Relaxed crystal structures

Y2Zr3Si4 (P41212), relaxed in r2SCAN:
{"group": "P4_12_12", "cell": {"a": 7.34, "c": 13.492}, "sites": [["Y", "8b", 0.9953, 0.3479, 0.213], ["Zr", "8b", 0.1444, 0.9965, 0.3743], ["Zr", "4a", 0.1768, 0.1768, 0], ["Si", "8b", 0.2948, 0.0536, 0.1875], ["Si", "8b", 0.3575, 0.2956, 0.3156]]}

Y3Zr2N4 (P-3m1), relaxed in PBEsol:
{"group": "P-3m1", "cell": {"a": 3.324, "c": 13.954}, "sites": [["Y", "1a", 0, 0, 0], ["Y", "2d", "1/3", "2/3", 0.3837], ["Zr", "2d", "1/3", "2/3", 0.8044], ["N", "2c", 0, 0, 0.2846], ["N", "2d", "1/3", "2/3", 0.1028]]}

YZr2Sn (Fm-3m), relaxed in r2SCAN:
{"group": "Fm-3m", "cell": {"a": 7.216}, "sites": [["Y", "4a", 0, 0, 0], ["Sn", "4b", 0.5, 0.5, 0.5], ["Zr", "8c", 0.25, 0.25, 0.25]]}

YZr2Sn (I4/mmm), relaxed in r2SCAN:
{"group": "I4/mmm", "cell": {"a": 4.448, "c": 9.833}, "sites": [["Y", "2a", 0, 0, 0], ["Sn", "2b", 0, 0, 0.5], ["Zr", "4d", 0, 0.5, 0.25]]}
